Relaxed point defects in NdZnAsO (R-3m)

Each is one defect in a periodic cell, named by the atoms that it adds and removes. Nearby atoms may have rearranged, and its site needn't be the most stable one. Unless it was free, the lattice is the bulk crystal's, which may come from another functional.

One O vacancy (As14Nd14O13Zn14, charge +2), loosely relaxed in r2SCAN:
55
Lattice="-10.124 -3.5071 0 -8.0992 7.0141 0 -2.0248 -1.169 -10.5666" pbc="T T T"
O -4.048 -0.151 -9.816
O -14.042 3.582 -9.81
O -10.269 3.586 -9.825
O -10.157 -3.509 -9.683
O -16.192 0.001 -9.67
O -12.141 0.036 -9.677
O -8.086 -0.018 -9.678
Nd -12.164 -2.349 -9.103
Nd -8.095 -2.34 -9.101
Nd -6.067 1.146 -9.103
Nd -18.234 1.172 -9.111
Nd -14.16 1.176 -9.106
Nd -10.127 1.18 -9.102
Nd -12.146 4.67 -8.882
As -14.166 -1.202 -6.976
As -10.116 -1.185 -6.973
As -16.209 2.331 -6.983
As -8.118 2.337 -6.98
As -6.09 -1.162 -6.922
As -12.137 2.317 -6.914
As -10.099 5.847 -6.941
Zn -6.072 3.493 -6.274
Zn -10.109 -3.492 -6.183
Zn -12.137 -0.03 -6.226
Zn -8.122 0.022 -6.167
Zn -4.038 -0.015 -6.173
Zn -14.186 3.499 -6.223
Zn -10.106 3.52 -6.169
Zn -14.129 -1.191 -4.379
Zn -10.114 -1.174 -4.361
Zn -16.26 2.319 -4.387
Zn -8.111 2.34 -4.358
Zn -10.121 5.847 -4.36
Zn -6.08 -1.149 -4.332
Zn -12.154 2.39 -4.341
As -12.133 0.046 -3.601
As -8.105 0.016 -3.567
As -14.234 3.5 -3.605
As -6.035 3.482 -3.628
As -10.164 -3.511 -3.503
As -4.007 -0.01 -3.505
As -10.12 3.561 -3.498
Nd -12.145 -2.09 -1.581
Nd -12.34 4.566 -1.583
Nd -7.897 4.561 -1.587
Nd -8.143 -2.336 -1.469
Nd -6.05 1.121 -1.47
Nd -14.162 1.163 -1.462
Nd -10.094 1.212 -1.465
O -6.114 -1.217 -0.872
O -10.122 -1.106 -0.872
O -16.161 2.31 -0.88
O -12.17 2.319 -0.88
O -8.03 2.315 -0.876
O -4.053 2.364 -0.877

One O vacancy (As14Nd14O13Zn14, charge +1, atomic moments summing to 0.4 μB), relaxed in r2SCAN:
55
Lattice="-10.124 -3.5071 0 -8.0992 7.0141 0 -2.0248 -1.169 -10.5666" pbc="T T T"
O -4.046 -0.069 -9.755
O -14.115 3.542 -9.755
O -10.199 3.551 -9.765
O -10.143 -3.509 -9.685
O -16.199 0.003 -9.676
O -12.147 0.023 -9.683
O -8.094 -0.008 -9.684
Nd -12.154 -2.346 -9.097
Nd -8.098 -2.339 -9.097
Nd -18.233 1.171 -9.099
Nd -14.168 1.173 -9.097
Nd -10.128 1.175 -9.097
Nd -6.075 1.156 -9.099
Nd -12.152 4.676 -8.992
As -14.169 -1.192 -6.981
As -10.123 -1.177 -6.982
As -6.079 -1.169 -6.965
As -16.209 2.332 -6.98
As -12.138 2.334 -6.963
As -8.108 2.333 -6.981
As -10.12 5.84 -6.959
Zn -10.123 -3.496 -6.184
Zn -12.145 -0.005 -6.225
Zn -8.107 0.008 -6.19
Zn -4.043 -0.007 -6.177
Zn -14.176 3.503 -6.223
Zn -10.11 3.516 -6.174
Zn -6.071 3.498 -6.235
Zn -14.143 -1.187 -4.373
Zn -10.123 -1.175 -4.372
Zn -6.074 -1.156 -4.357
Zn -16.224 2.327 -4.382
Zn -8.104 2.335 -4.359
Zn -12.151 2.369 -4.359
Zn -10.124 5.842 -4.34
As -12.137 0.032 -3.6
As -8.102 0.006 -3.581
As -14.198 3.512 -3.603
As -6.049 3.493 -3.609
As -10.139 -3.506 -3.542
As -4.029 -0.004 -3.538
As -10.121 3.532 -3.537
Nd -8.122 -2.338 -1.47
Nd -6.057 1.147 -1.469
Nd -14.167 1.17 -1.464
Nd -10.105 1.192 -1.466
Nd -2.02 1.327 -1.532
Nd -12.284 4.598 -1.533
Nd -7.954 4.596 -1.534
O -6.103 -1.192 -0.873
O -10.116 -1.134 -0.873
O -16.17 2.323 -0.876
O -12.161 2.318 -0.876
O -8.06 2.317 -0.874
O -4.047 2.355 -0.877

One As vacancy (As13Nd14O14Zn14, charge -3), loosely relaxed in r2SCAN:
55
Lattice="-10.124 -3.5071 0 -8.0992 7.0141 0 -2.0248 -1.169 -10.5666" pbc="T T T"
O -10.084 -3.527 -9.707
O -16.157 -0.044 -9.663
O -12.141 -0.031 -9.653
O -8.093 -0.036 -9.659
O -4.117 -0.005 -9.697
O -10.138 3.427 -9.733
O -14.199 3.45 -9.673
Nd -12.158 -2.489 -9.06
Nd -8.096 -2.386 -9.066
Nd -18.233 1.144 -9.086
Nd -10.125 1.134 -9.052
Nd -12.126 4.663 -9.061
Nd -14.148 1.125 -9.033
Nd -6.093 1.157 -9.047
As -12.031 2.363 -6.951
As -8.235 2.434 -6.954
Zn -10.109 5.603 -7.043
As -14.126 -1.355 -6.915
As -10.163 -1.314 -6.925
As -6.165 -1.2 -6.94
As -16.135 2.252 -6.948
Zn -12.173 0.004 -6.276
Zn -8.186 0.046 -6.262
Zn -14.114 3.426 -6.256
Zn -6.076 3.363 -6.278
Zn -10.219 -3.787 -6.208
Zn -3.952 -0.334 -6.211
Zn -10.137 5.819 -4.547
Zn -12.03 2.378 -4.425
Zn -8.211 2.398 -4.425
Zn -10.126 -1.235 -4.34
Zn -6.081 -1.163 -4.339
Zn -16.204 2.331 -4.342
Zn -4.051 2.288 -4.339
As -12.141 0.01 -3.586
As -8.115 0.026 -3.591
As -14.14 3.492 -3.584
As -6.088 3.484 -3.593
As -10.121 -3.526 -3.48
As -4.058 -0.009 -3.482
As -10.126 3.563 -3.481
Nd -8.087 -2.36 -1.482
Nd -14.146 1.145 -1.456
Nd -6.069 1.142 -1.461
Nd -2.028 1.139 -1.472
Nd -8.113 4.645 -1.482
Nd -12.116 4.655 -1.464
Nd -10.117 1.158 -1.44
O -6.067 -1.187 -0.851
O -16.148 2.304 -0.871
O -10.111 -1.211 -0.837
O -12.138 2.291 -0.833
O -8.083 2.268 -0.846
O -4.075 2.336 -0.847
O -10.116 5.84 -0.837

One As vacancy (As13Nd14O14Zn14, charge +1), loosely relaxed in r2SCAN:
55
Lattice="-10.124 -3.5071 0 -8.0992 7.0141 0 -2.0248 -1.169 -10.5666" pbc="T T T"
O -10.176 -3.539 -9.67
O -16.199 -0.007 -9.701
O -12.147 0.006 -9.699
O -8.101 0.003 -9.679
O -3.991 -0.026 -9.665
O -14.186 3.515 -9.694
O -10.129 3.576 -9.663
Nd -12.146 -2.28 -9.129
Nd -8.114 -2.342 -9.088
Nd -18.176 1.135 -9.128
Nd -14.172 1.172 -9.11
Nd -10.122 1.19 -9.089
Nd -6.057 1.154 -9.095
Nd -12.202 4.655 -9.121
As -14.096 -1.232 -6.962
As -10.156 -1.242 -6.968
As -6.026 -1.137 -6.967
As -16.251 2.281 -6.972
As -12.108 2.404 -6.97
As -8.165 2.389 -6.969
Zn -10.239 -3.604 -6.163
Zn -3.903 -0.08 -6.17
Zn -12.118 0.036 -6.175
Zn -8.128 0.004 -6.175
Zn -6.051 3.431 -6.196
Zn -14.204 3.513 -6.211
Zn -10.125 3.709 -6.183
Zn -10.131 5.831 -4.658
Zn -6.067 -1.152 -4.35
Zn -16.212 2.331 -4.353
Zn -14.174 -1.179 -4.343
Zn -10.13 -1.187 -4.34
Zn -12.144 2.349 -4.349
Zn -8.126 2.339 -4.348
As -10.178 -3.532 -3.615
As -12.145 0.014 -3.585
As -8.101 0.003 -3.587
As -3.997 -0.02 -3.616
As -14.187 3.519 -3.605
As -6.077 3.501 -3.586
As -10.125 3.569 -3.604
Nd -8.089 -2.341 -1.478
Nd -14.152 1.161 -1.503
Nd -10.114 1.184 -1.498
Nd -6.074 1.174 -1.468
Nd -2.017 1.163 -1.476
Nd -12.159 4.676 -1.497
Nd -8.098 4.685 -1.473
O -10.11 -1.156 -0.897
O -6.095 -1.178 -0.862
O -16.176 2.327 -0.894
O -12.134 2.34 -0.884
O -4.036 2.31 -0.868
O -8.088 2.352 -0.867
O -10.139 5.831 -0.874

One As vacancy (As13Nd14O14Zn14, charge -1), relaxed in r2SCAN:
55
Lattice="-10.124 -3.5071 0 -8.0992 7.0141 0 -2.0248 -1.169 -10.5666" pbc="T T T"
O -10.076 -3.48 -9.778
O -16.151 -0.011 -9.683
O -12.131 0.027 -9.676
O -3.992 -0.008 -9.655
O -14.142 3.525 -9.67
O -10.115 3.57 -9.662
O -8.071 0.022 -9.648
Nd -12.094 -2.317 -9.133
Nd -8.094 -2.341 -9.084
Nd -18.166 1.181 -9.144
Nd -14.156 1.181 -9.056
Nd -10.102 1.182 -9.057
Nd -6.041 1.177 -9.07
Nd -12.152 4.679 -9.093
As -10.124 -1.29 -6.976
As -16.218 2.281 -6.991
As -14.049 -1.349 -6.903
As -6.011 -1.117 -6.928
As -12.062 2.441 -6.932
As -8.226 2.497 -6.917
Zn -10.826 -4.011 -6.771
Zn -6.011 3.422 -6.251
Zn -14.209 3.499 -6.261
Zn -12.08 0.024 -6.229
Zn -8.15 0.047 -6.214
Zn -10.221 4.106 -6.22
Zn -3.735 -0.355 -6.114
Zn -10.128 -1.255 -4.411
Zn -16.274 2.357 -4.441
Zn -10.235 5.837 -4.353
Zn -14.165 -1.192 -4.336
Zn -6.076 -1.148 -4.336
Zn -12.125 2.352 -4.35
Zn -8.132 2.374 -4.348
As -10.2 -3.552 -3.642
As -12.124 0.008 -3.592
As -8.123 0.016 -3.601
As -14.189 3.507 -3.614
As -6.069 3.521 -3.593
As -4.087 0.026 -3.452
As -10.132 3.529 -3.506
Nd -8.076 -2.334 -1.537
Nd -14.141 1.168 -1.49
Nd -10.113 1.194 -1.468
Nd -1.996 1.163 -1.471
Nd -12.136 4.683 -1.473
Nd -8.093 4.697 -1.469
Nd -6.06 1.186 -1.441
O -10.097 -1.164 -0.904
O -6.07 -1.16 -0.862
O -16.162 2.333 -0.917
O -12.139 2.325 -0.847
O -8.076 2.35 -0.839
O -4.02 2.345 -0.838
O -10.112 5.848 -0.839

One As vacancy (As13Nd14O14Zn14, charge -2, atomic moments summing to 0.5 μB), loosely relaxed in r2SCAN:
55
Lattice="-10.124 -3.5071 0 -8.0992 7.0141 0 -2.0248 -1.169 -10.5666" pbc="T T T"
O -10.101 -3.54 -9.704
O -16.166 -0.049 -9.67
O -12.151 -0.039 -9.664
O -8.098 -0.047 -9.658
O -4.089 -0.009 -9.7
O -14.208 3.447 -9.678
O -10.139 3.424 -9.746
Nd -12.152 -2.45 -9.097
Nd -8.098 -2.391 -9.079
Nd -18.24 1.12 -9.118
Nd -10.135 1.134 -9.058
Nd -6.093 1.145 -9.056
Nd -12.13 4.646 -9.102
Nd -14.153 1.129 -9.047
As -12.064 2.374 -6.964
As -8.215 2.387 -6.969
Zn -10.114 5.588 -7.018
As -14.109 -1.329 -6.918
As -10.158 -1.31 -6.93
As -6.089 -1.202 -6.943
As -16.206 2.235 -6.938
Zn -12.15 0.024 -6.239
Zn -8.142 0.017 -6.23
Zn -6.087 3.35 -6.244
Zn -14.158 3.423 -6.246
Zn -10.215 -3.705 -6.092
Zn -3.958 -0.203 -6.115
Zn -10.098 5.818 -4.518
Zn -12.041 2.389 -4.437
Zn -8.219 2.39 -4.44
Zn -10.129 -1.215 -4.332
Zn -6.094 -1.177 -4.334
Zn -16.193 2.314 -4.331
Zn -4.043 2.305 -4.324
As -12.139 0.018 -3.58
As -8.113 0.023 -3.592
As -14.147 3.489 -3.585
As -6.092 3.471 -3.591
As -10.111 -3.517 -3.478
As -4.044 -0.018 -3.511
As -10.128 3.559 -3.501
Nd -8.082 -2.368 -1.483
Nd -14.151 1.141 -1.464
Nd -6.068 1.138 -1.455
Nd -2.027 1.142 -1.479
Nd -10.113 1.166 -1.457
Nd -12.122 4.636 -1.467
Nd -8.118 4.63 -1.498
O -10.11 -1.204 -0.86
O -6.07 -1.195 -0.859
O -16.159 2.295 -0.884
O -8.075 2.262 -0.851
O -4.068 2.326 -0.856
O -10.125 5.833 -0.859
O -12.141 2.286 -0.839

One Nd vacancy (As14Nd13O14Zn14, charge -3), loosely relaxed in r2SCAN:
55
Lattice="-10.124 -3.5071 0 -8.0992 7.0141 0 -2.0248 -1.169 -10.5666" pbc="T T T"
O -14.553 3.281 -9.757
O -10.111 -3.481 -9.683
O -16.204 0.007 -9.677
O -12.147 -0.017 -9.682
O -8.133 0.013 -9.685
O -4.066 0.424 -9.744
O -9.751 3.309 -9.746
Nd -12.163 -2.339 -9.094
Nd -8.096 -2.343 -9.094
Nd -18.217 1.177 -9.096
Nd -14.177 1.16 -9.096
Nd -10.13 1.182 -9.096
Nd -6.091 1.18 -9.101
As -6.052 -1.186 -7.032
As -12.138 2.338 -7.008
As -10.13 5.839 -7.006
As -14.173 -1.167 -6.922
As -10.123 -1.171 -6.934
As -16.198 2.337 -6.916
As -8.092 2.334 -6.928
Zn -4.046 -0.023 -6.26
Zn -14.129 3.524 -6.271
Zn -10.141 3.529 -6.255
Zn -10.161 -3.52 -6.176
Zn -12.145 0.047 -6.177
Zn -8.042 -0.023 -6.211
Zn -6.07 3.516 -6.16
Zn -10.139 -1.183 -4.352
Zn -6.079 -1.165 -4.438
Zn -12.142 2.306 -4.412
Zn -10.123 5.849 -4.399
Zn -8.125 2.344 -4.35
Zn -4.077 2.328 -4.341
Zn -16.193 2.372 -4.34
As -8.105 0.002 -3.584
As -4.062 -0.001 -3.587
As -14.139 3.525 -3.586
As -10.138 3.513 -3.583
As -10.127 -3.5 -3.536
As -12.163 -0.022 -3.542
As -6.098 3.54 -3.546
Nd -8.063 -2.32 -1.473
Nd -10.129 1.14 -1.473
Nd -14.172 1.179 -1.465
Nd -6.098 1.19 -1.473
Nd -2.029 1.128 -1.382
Nd -12.115 4.695 -1.398
Nd -8.139 4.704 -1.381
O -10.131 5.841 -1.011
O -10.052 -1.184 -0.894
O -6.09 -1.1 -0.898
O -12.119 2.265 -0.896
O -8.148 2.284 -0.898
O -4.126 2.349 -0.896
O -16.145 2.403 -0.894

One Zn vacancy (As14Nd14O14Zn13, charge -2), loosely relaxed in r2SCAN:
55
Lattice="-10.124 -3.5071 0 -8.0992 7.0141 0 -2.0248 -1.169 -10.5666" pbc="T T T"
O -10.113 -3.497 -9.725
O -16.196 0.002 -9.69
O -12.154 0.019 -9.7
O -8.092 -0.003 -9.698
O -4.076 0.016 -9.72
O -14.178 3.505 -9.694
O -10.125 3.484 -9.723
Nd -12.154 -2.362 -9.115
Nd -8.098 -2.349 -9.108
Nd -18.253 1.179 -9.099
Nd -14.172 1.171 -9.086
Nd -10.123 1.159 -9.111
Nd -6.072 1.166 -9.093
Nd -12.124 4.686 -9.086
As -10.111 5.841 -7.098
As -14.165 -1.212 -6.979
As -10.124 -1.217 -6.982
As -6.042 -1.165 -6.977
As -16.22 2.339 -6.976
As -12.115 2.346 -6.983
As -8.124 2.342 -6.979
Zn -12.145 0.001 -6.229
Zn -8.092 -0.009 -6.233
Zn -14.165 3.499 -6.228
Zn -6.065 3.5 -6.228
Zn -10.225 -3.58 -6.087
Zn -3.92 -0.071 -6.091
Zn -10.114 3.636 -6.095
Zn -10.125 -1.224 -4.332
Zn -6.039 -1.132 -4.332
Zn -12.084 2.334 -4.334
Zn -4.093 2.291 -4.329
Zn -16.228 2.401 -4.327
Zn -8.148 2.352 -4.327
As -10.175 -3.527 -3.574
As -12.167 -0.008 -3.604
As -8.108 0.005 -3.608
As -4.011 -0.013 -3.577
As -14.142 3.515 -3.607
As -6.081 3.54 -3.605
As -10.12 3.555 -3.574
Nd -8.111 -2.347 -1.523
Nd -14.167 1.174 -1.477
Nd -10.12 1.188 -1.508
Nd -6.053 1.158 -1.513
Nd -2.02 1.151 -1.519
Nd -12.12 4.69 -1.505
Nd -8.116 4.683 -1.522
O -10.118 -1.178 -0.891
O -6.061 -1.171 -0.89
O -16.185 2.329 -0.881
O -12.15 2.329 -0.874
O -8.089 2.323 -0.892
O -4.053 2.347 -0.88
O -10.114 5.843 -0.847

One interstitial O atom (As14Nd14O15Zn14, charge -2), relaxed in r2SCAN:
57
Lattice="-10.124 -3.5071 0 -8.0992 7.0141 0 -2.0248 -1.169 -10.5666" pbc="T T T"
O -10.126 5.844 -10.534
O -16.183 0.012 -9.669
O -12.171 0.015 -9.666
O -8.104 0.001 -9.67
O -14.178 3.491 -9.668
O -9.974 -3.423 -9.616
O -4.204 0.094 -9.618
O -10.132 3.336 -9.614
Nd -12.158 -2.5 -9.174
Nd -18.352 1.239 -9.17
Nd -12.022 4.747 -9.176
Nd -8.027 -2.322 -9.077
Nd -10.15 1.097 -9.081
Nd -14.173 1.169 -9.086
Nd -6.133 1.223 -9.077
As -14.153 -1.177 -6.972
As -10.122 -1.189 -6.973
As -6.041 -1.175 -6.96
As -16.199 2.31 -6.979
As -12.151 2.349 -6.964
As -8.112 2.346 -6.956
As -10.115 5.841 -6.937
Zn -10.101 -3.506 -6.214
Zn -12.136 0.014 -6.185
Zn -8.078 -0.003 -6.195
Zn -4.037 0.019 -6.168
Zn -14.182 3.506 -6.182
Zn -10.125 3.503 -6.166
Zn -6.066 3.49 -6.179
Zn -10.127 -1.17 -4.379
Zn -16.212 2.32 -4.379
Zn -14.187 -1.153 -4.349
Zn -6.067 -1.172 -4.346
Zn -12.165 2.337 -4.341
Zn -8.117 2.321 -4.34
Zn -10.148 5.845 -4.338
As -10.133 -3.504 -3.607
As -12.137 -0.012 -3.573
As -8.103 -0.017 -3.569
As -4.046 0.023 -3.56
As -14.208 3.507 -3.569
As -10.127 3.532 -3.567
As -6.098 3.517 -3.56
Nd -14.122 1.113 -1.452
Nd -10.099 1.241 -1.45
Nd -12.219 4.659 -1.452
Nd -8.231 -2.406 -1.364
Nd -1.898 1.096 -1.362
Nd -6.077 1.168 -1.449
Nd -8.092 4.832 -1.36
O -6.079 -1.158 -0.866
O -10.119 -1 -0.919
O -16.051 2.248 -0.916
O -12.147 2.333 -0.866
O -8.078 2.327 -0.866
O -4.064 2.321 -0.864
O -10.272 5.76 -0.924

One interstitial As atom (As15Nd14O14Zn14, charge +1), loosely relaxed in r2SCAN:
57
Lattice="-10.124 -3.5071 0 -8.0992 7.0141 0 -2.0248 -1.169 -10.5666" pbc="T T T"
O -10.14 -3.502 -9.707
O -16.195 0.005 -9.713
O -12.145 0.026 -9.708
O -8.086 -0.01 -9.708
O -4.046 -0.002 -9.718
O -14.177 3.526 -9.73
O -10.132 3.518 -9.728
Nd -12.15 4.683 -9.223
Nd -8.117 -2.352 -9.139
Nd -12.152 -2.315 -9.119
Nd -18.228 1.158 -9.141
Nd -14.18 1.186 -9.15
Nd -10.099 1.169 -9.141
Nd -6.064 1.17 -9.143
As -14.195 -1.115 -7.044
As -10.168 -1.129 -7.005
As -6.221 -1.128 -6.978
As -12.098 2.187 -7.006
As -16.246 2.298 -7.034
As -8.011 2.29 -7.041
As -9.971 5.912 -6.973
As -12.175 4.646 -6.391
Zn -9.899 3.408 -6.154
Zn -6.07 3.5 -6.176
Zn -10.02 -3.417 -6.137
Zn -12.178 -0.088 -6.096
Zn -8.225 0.023 -6.113
Zn -4.042 0.211 -6.128
Zn -14.343 3.349 -6.13
Zn -10.137 -1.155 -4.363
Zn -16.247 2.326 -4.353
Zn -6.107 -1.163 -4.324
Zn -14.186 -1.138 -4.344
Zn -12.147 2.332 -4.281
Zn -8.067 2.312 -4.343
Zn -10.107 5.857 -4.329
As -10.118 -3.475 -3.576
As -12.152 -0.003 -3.563
As -8.12 0.008 -3.56
As -4.058 0.034 -3.596
As -14.21 3.494 -3.584
As -10.089 3.499 -3.598
As -6.076 3.52 -3.597
Nd -8.104 -2.334 -1.476
Nd -14.175 1.173 -1.479
Nd -10.106 1.171 -1.475
Nd -6.068 1.172 -1.482
Nd -2.017 1.185 -1.501
Nd -12.149 4.681 -1.516
Nd -8.089 4.676 -1.505
O -10.123 5.841 -1.013
O -10.12 -1.164 -0.887
O -6.069 -1.173 -0.909
O -16.193 2.334 -0.897
O -12.143 2.345 -0.913
O -8.08 2.336 -0.902
O -4.047 2.339 -0.903

One interstitial As atom (As15Nd14O14Zn14, charge +3), loosely relaxed in r2SCAN:
57
Lattice="-10.124 -3.5071 0 -8.0992 7.0141 0 -2.0248 -1.169 -10.5666" pbc="T T T"
O -10.139 -3.499 -9.675
O -16.2 -0.013 -9.714
O -12.158 0.044 -9.671
O -8.098 -0.002 -9.684
O -4.036 -0.017 -9.663
O -14.176 3.529 -9.673
O -10.129 3.517 -9.686
Nd -12.149 -2.306 -9.096
Nd -8.118 -2.333 -9.109
Nd -18.22 1.154 -9.139
Nd -14.203 1.187 -9.135
Nd -10.111 1.169 -9.116
Nd -6.06 1.168 -9.141
Nd -12.146 4.67 -9.139
As -10.124 -1.142 -6.989
As -14.146 -1.045 -7.03
As -16.311 2.309 -7.026
As -7.994 2.264 -7.038
As -6.056 -1.173 -6.923
As -12.13 2.366 -6.912
As -10.104 5.853 -6.913
Zn -4.027 0.211 -6.327
Zn -14.347 3.416 -6.324
Zn -9.917 3.428 -6.316
Zn -6.069 3.514 -6.179
Zn -10.106 -3.427 -6.14
Zn -12.103 0.008 -6.118
Zn -8.125 -0.016 -6.134
As -12.152 4.664 -5.286
Zn -14.219 -1.165 -4.45
Zn -10.127 -1.178 -4.393
Zn -16.227 2.267 -4.439
Zn -8.068 2.343 -4.444
Zn -6.265 -1.081 -4.256
Zn -9.961 5.944 -4.256
Zn -12.162 2.127 -4.22
As -4.068 -0.015 -3.653
As -14.191 3.5 -3.666
As -10.134 3.511 -3.651
As -6.078 3.486 -3.582
As -10.019 -3.474 -3.543
As -12.172 -0.129 -3.54
As -8.202 0.071 -3.536
Nd -14.174 1.141 -1.475
Nd -6.085 1.17 -1.455
Nd -8.082 4.672 -1.466
Nd -8.102 -2.32 -1.435
Nd -10.136 1.169 -1.432
Nd -2.001 1.153 -1.432
Nd -12.151 4.689 -1.432
O -10.122 -1.155 -0.857
O -6.07 -1.178 -0.886
O -16.184 2.333 -0.898
O -8.101 2.342 -0.886
O -4.042 2.301 -0.9
O -12.161 2.358 -0.907
O -10.119 5.824 -0.897

One interstitial As atom (As15Nd14O14Zn14, charge -1), loosely relaxed in r2SCAN:
57
Lattice="-10.124 -3.5071 0 -8.0992 7.0141 0 -2.0248 -1.169 -10.5666" pbc="T T T"
As -10.435 5.399 -10.54
O -8.589 2.596 -10.091
O -10.235 -3.524 -9.699
O -8.148 -0.185 -9.669
O -12.182 0.031 -9.661
O -16.031 0.081 -9.668
O -4.387 0.243 -9.603
O -14.276 3.561 -9.632
Nd -12.328 -2.389 -9.137
Nd -8.242 -2.422 -9.09
Nd -18.099 1.088 -9.126
Nd -10.058 1.069 -9.103
Nd -14.113 1.213 -9.061
Nd -6.355 1.328 -9.145
Nd -12.515 4.92 -8.796
As -14.224 -1.154 -6.963
As -10.218 -1.172 -6.994
As -16.22 2.351 -6.952
As -12.121 2.42 -7.027
As -8.189 2.387 -6.871
As -10.186 5.881 -6.92
As -6.237 -1.059 -6.846
Zn -10.157 -3.49 -6.156
Zn -12.209 0.062 -6.236
Zn -6.097 3.526 -6.217
Zn -14.191 3.555 -6.166
Zn -4.103 0.045 -6.123
Zn -8.274 0.057 -6.109
Zn -10.158 3.596 -6.116
Zn -14.092 -1.184 -4.401
Zn -10.113 -1.22 -4.355
Zn -10.164 5.863 -4.356
Zn -6.087 -1.136 -4.268
Zn -16.187 2.341 -4.343
Zn -12.08 2.386 -4.348
Zn -8.081 2.352 -4.332
As -10.139 -3.542 -3.588
As -12.101 0.03 -3.64
As -8.124 0.01 -3.552
As -14.131 3.527 -3.618
As -5.971 3.477 -3.628
As -4.045 0.028 -3.499
As -10.075 3.574 -3.503
Nd -8.203 -2.348 -1.487
Nd -14.064 1.191 -1.469
Nd -10.154 1.222 -1.465
Nd -7.676 4.431 -1.516
Nd -6.084 1.124 -1.438
Nd -2.066 1.278 -1.437
Nd -12.162 4.711 -1.408
O -15.844 2.446 -0.975
O -6.123 -1.23 -0.885
O -10.227 -0.994 -0.915
O -8.154 2.177 -0.909
O -12.112 2.437 -0.86
O -4.125 2.373 -0.927
O -10.164 5.919 -0.627

One interstitial As atom (As15Nd14O14Zn14, charge -3), loosely relaxed in r2SCAN:
57
Lattice="-10.124 -3.5071 0 -8.0992 7.0141 0 -2.0248 -1.169 -10.5666" pbc="T T T"
As -16.202 2.341 -10.565
O -12.079 -0.003 -9.673
O -4.053 0.003 -9.687
O -8.141 0.071 -9.67
O -10.171 3.452 -9.673
O -10.401 -3.363 -9.61
O -16.184 -0.297 -9.607
O -13.912 3.659 -9.615
Nd -8.128 -2.362 -9.132
Nd -12.24 -2.274 -9.086
Nd -6.092 1.066 -9.09
Nd -18.212 1.157 -9.14
Nd -14.177 1.19 -9.137
Nd -10.129 1.173 -9.093
Nd -12.061 4.715 -9.082
As -14.195 -1.163 -6.954
As -10.115 -1.159 -6.977
As -6.07 -1.197 -6.966
As -16.196 2.345 -6.961
As -12.149 2.325 -6.98
As -8.101 2.345 -6.966
As -10.09 5.855 -6.959
Zn -10.1 -3.48 -6.195
Zn -12.148 -0.001 -6.191
Zn -8.078 0.01 -6.206
Zn -4.038 0 -6.198
Zn -14.166 3.495 -6.171
Zn -10.13 3.512 -6.192
Zn -6.082 3.53 -6.201
Zn -14.193 -1.182 -4.369
Zn -10.139 -1.163 -4.387
Zn -6.067 -1.195 -4.368
Zn -16.21 2.348 -4.393
Zn -12.175 2.315 -4.373
Zn -8.104 2.332 -4.365
Zn -10.12 5.836 -4.374
As -10.128 -3.49 -3.59
As -12.166 -0.006 -3.596
As -8.085 -0.014 -3.616
As -4.05 -0.009 -3.604
As -14.178 3.499 -3.603
As -10.154 3.493 -3.61
As -6.079 3.534 -3.603
Nd -10.039 1.106 -1.482
Nd -2.026 1.167 -1.477
Nd -6.061 1.273 -1.481
Nd -8.189 4.635 -1.488
Nd -8.103 -2.363 -1.433
Nd -14.146 1.19 -1.433
Nd -12.163 4.695 -1.428
O -6.075 -0.871 -0.96
O -16.458 2.179 -0.955
O -11.889 2.18 -0.96
O -10.198 -1.165 -0.896
O -8.101 2.334 -0.882
O -4.015 2.265 -0.898
O -10.077 5.904 -0.896

One interstitial As atom (As15Nd14O14Zn14, charge +2, atomic moments summing to 0.6 μB), loosely relaxed in r2SCAN:
57
Lattice="-10.124 -3.5071 0 -8.0992 7.0141 0 -2.0248 -1.169 -10.5666" pbc="T T T"
O -10.141 -3.505 -9.712
O -16.198 0.002 -9.734
O -12.149 0.034 -9.705
O -8.081 -0.009 -9.711
O -4.035 -0.008 -9.711
O -14.179 3.527 -9.733
O -10.134 3.512 -9.722
Nd -8.115 -2.35 -9.153
Nd -18.23 1.153 -9.166
Nd -14.19 1.19 -9.172
Nd -10.102 1.165 -9.152
Nd -6.05 1.172 -9.167
Nd -12.15 4.676 -9.222
Nd -12.15 -2.313 -9.138
As -14.166 -1.064 -7.051
As -6.136 -1.153 -6.989
As -10.143 -1.138 -7.008
As -16.31 2.295 -7.038
As -12.117 2.285 -7.019
As -7.988 2.265 -7.048
As -10.034 5.873 -6.974
Zn -4.01 0.267 -6.16
Zn -14.407 3.35 -6.165
Zn -9.852 3.402 -6.165
Zn -6.067 3.504 -6.168
Zn -10.068 -3.411 -6.116
Zn -12.138 -0.047 -6.096
Zn -8.184 0.007 -6.102
As -12.18 4.647 -6.132
Zn -10.135 -1.166 -4.372
Zn -14.186 -1.123 -4.356
Zn -16.27 2.306 -4.358
Zn -6.133 -1.154 -4.274
Zn -8.052 2.303 -4.346
Zn -10.093 5.868 -4.278
Zn -12.156 2.301 -4.247
As -10.115 -3.477 -3.569
As -12.145 -0.016 -3.57
As -8.133 0.006 -3.561
As -4.065 0.037 -3.63
As -14.225 3.483 -3.622
As -10.09 3.493 -3.623
As -6.076 3.512 -3.594
Nd -8.112 -2.345 -1.48
Nd -14.175 1.169 -1.502
Nd -10.11 1.181 -1.472
Nd -6.056 1.163 -1.485
Nd -2.014 1.182 -1.493
Nd -12.154 4.682 -1.518
Nd -8.092 4.664 -1.501
O -10.13 5.838 -0.976
O -10.12 -1.154 -0.897
O -6.074 -1.186 -0.921
O -16.199 2.321 -0.913
O -8.069 2.328 -0.909
O -4.038 2.337 -0.918
O -12.148 2.356 -0.933
